Relaxed structures: LuZnPO

A uniaxial stress strained LuZnPO along [0001]. Positive strain is tensile. Indices refer to the conventional cell of the ordered crystal (R-3m). The atoms and the rest of the lattice relaxed, so that the only stress is the imposed one.

LuZnPO (R-3m), relaxed in HSE06 (VASP):
{"group": "R-3m", "cell": {"a": 3.845, "c": 30.005}, "sites": [["Lu", "6c", 0, 0, 0.1209], ["O", "6c", 0, 0, 0.1944], ["P", "6c", 0, 0, 0.3892], ["Zn", "6c", 0, 0, 0.3036]]}

LuZnPO (R-3m), relaxed in PBEsol (VASP):
{"group": "R-3m", "cell": {"a": 3.803, "c": 29.638}, "sites": [["Lu", "6c", 0, 0, 0.1205], ["O", "6c", 0, 0, 0.1947], ["P", "6c", 0, 0, 0.3896], ["Zn", "6c", 0, 0, 0.3043]]}

LuZnPO (R-3m), relaxed in r2SCAN (VASP):
{"group": "R-3m", "cell": {"a": 3.827, "c": 29.907}, "sites": [["Lu", "6c", 0, 0, 0.1207], ["O", "6c", 0, 0, 0.1945], ["P", "6c", 0, 0, 0.3891], ["Zn", "6c", 0, 0, 0.3038]]}

LuZnPO (R-3m), -2.4% uniaxial strain along [0001], relaxed in HSE06 (VASP):
{"group": "R-3m", "cell": {"a": 3.864, "c": 29.296}, "sites": [["Lu", "6c", 0, 0, 0.1205], ["O", "6c", 0, 0, 0.1948], ["P", "6c", 0, 0, 0.3894], ["Zn", "6c", 0, 0, 0.3034]]}

LuZnPO (R-3m), -2.4% uniaxial strain along [0001], relaxed in PBEsol (VASP):
{"group": "R-3m", "cell": {"a": 3.824, "c": 28.927}, "sites": [["Lu", "6c", 0, 0, 0.1202], ["O", "6c", 0, 0, 0.1951], ["P", "6c", 0, 0, 0.3897], ["Zn", "6c", 0, 0, 0.3039]]}

LuZnPO (R-3m), -2.4% uniaxial strain along [0001], relaxed in r2SCAN (VASP):
{"group": "R-3m", "cell": {"a": 3.847, "c": 29.187}, "sites": [["Lu", "6c", 0, 0, 0.1203], ["O", "6c", 0, 0, 0.1949], ["P", "6c", 0, 0, 0.3892], ["Zn", "6c", 0, 0, 0.3035]]}

LuZnPO (R-3m), -1.2% uniaxial strain along [0001], relaxed in HSE06 (VASP):
{"group": "R-3m", "cell": {"a": 3.854, "c": 29.656}, "sites": [["Lu", "6c", 0, 0, 0.1207], ["O", "6c", 0, 0, 0.1946], ["P", "6c", 0, 0, 0.3893], ["Zn", "6c", 0, 0, 0.3035]]}

LuZnPO (R-3m), -1.2% uniaxial strain along [0001], relaxed in PBEsol (VASP):
{"group": "R-3m", "cell": {"a": 3.813, "c": 29.283}, "sites": [["Lu", "6c", 0, 0, 0.1204], ["O", "6c", 0, 0, 0.1949], ["P", "6c", 0, 0, 0.3896], ["Zn", "6c", 0, 0, 0.3041]]}

LuZnPO (R-3m), -1.2% uniaxial strain along [0001], relaxed in r2SCAN (VASP):
{"group": "R-3m", "cell": {"a": 3.836, "c": 29.546}, "sites": [["Lu", "6c", 0, 0, 0.1205], ["O", "6c", 0, 0, 0.1947], ["P", "6c", 0, 0, 0.3891], ["Zn", "6c", 0, 0, 0.3037]]}

LuZnPO (R-3m), +1.2% uniaxial strain along [0001], relaxed in HSE06 (VASP):
{"group": "R-3m", "cell": {"a": 3.835, "c": 30.376}, "sites": [["Lu", "6c", 0, 0, 0.121], ["O", "6c", 0, 0, 0.1942], ["P", "6c", 0, 0, 0.3892], ["Zn", "6c", 0, 0, 0.3036]]}

LuZnPO (R-3m), +1.2% uniaxial strain along [0001], relaxed in PBEsol (VASP):
{"group": "R-3m", "cell": {"a": 3.794, "c": 29.994}, "sites": [["Lu", "6c", 0, 0, 0.1207], ["O", "6c", 0, 0, 0.1945], ["P", "6c", 0, 0, 0.3895], ["Zn", "6c", 0, 0, 0.3045]]}

LuZnPO (R-3m), +1.2% uniaxial strain along [0001], relaxed in r2SCAN (VASP):
{"group": "R-3m", "cell": {"a": 3.817, "c": 30.263}, "sites": [["Lu", "6c", 0, 0, 0.1208], ["O", "6c", 0, 0, 0.1943], ["P", "6c", 0, 0, 0.389], ["Zn", "6c", 0, 0, 0.304]]}

LuZnPO (R-3m), +2.4% uniaxial strain along [0001], relaxed in HSE06 (VASP):
{"group": "R-3m", "cell": {"a": 3.827, "c": 30.737}, "sites": [["Lu", "6c", 0, 0, 0.1212], ["O", "6c", 0, 0, 0.1941], ["P", "6c", 0, 0, 0.3892], ["Zn", "6c", 0, 0, 0.3036]]}

LuZnPO (R-3m), +2.4% uniaxial strain along [0001], relaxed in PBEsol (VASP):
{"group": "R-3m", "cell": {"a": 3.785, "c": 30.35}, "sites": [["Lu", "6c", 0, 0, 0.1208], ["O", "6c", 0, 0, 0.1943], ["P", "6c", 0, 0, 0.3894], ["Zn", "6c", 0, 0, 0.3045]]}

LuZnPO (R-3m), +2.4% uniaxial strain along [0001], relaxed in r2SCAN (VASP):
{"group": "R-3m", "cell": {"a": 3.81, "c": 30.622}, "sites": [["Lu", "6c", 0, 0, 0.121], ["O", "6c", 0, 0, 0.1941], ["P", "6c", 0, 0, 0.389], ["Zn", "6c", 0, 0, 0.3038]]}

LuZnPO (R-3m), +2.4% uniaxial strain along [0001], other dimensions held, relaxed in HSE06 (VASP):
{"group": "R-3m", "cell": {"a": 3.846, "c": 30.737}, "sites": [["Lu", "6c", 0, 0, 0.1213], ["O", "6c", 0, 0, 0.194], ["P", "6c", 0, 0, 0.3892], ["Zn", "6c", 0, 0, 0.3033]]}

LuZnPO (R-3m), +2.4% uniaxial strain along [0001], other dimensions held, relaxed in PBEsol (VASP):
{"group": "R-3m", "cell": {"a": 3.803, "c": 30.35}, "sites": [["Lu", "6c", 0, 0, 0.121], ["O", "6c", 0, 0, 0.1943], ["P", "6c", 0, 0, 0.3894], ["Zn", "6c", 0, 0, 0.3043]]}

LuZnPO (R-3m), +2.4% uniaxial strain along [0001], other dimensions held, relaxed in r2SCAN (VASP):
{"group": "R-3m", "cell": {"a": 3.827, "c": 30.622}, "sites": [["Lu", "6c", 0, 0, 0.1211], ["O", "6c", 0, 0, 0.1941], ["P", "6c", 0, 0, 0.389], ["Zn", "6c", 0, 0, 0.3035]]}
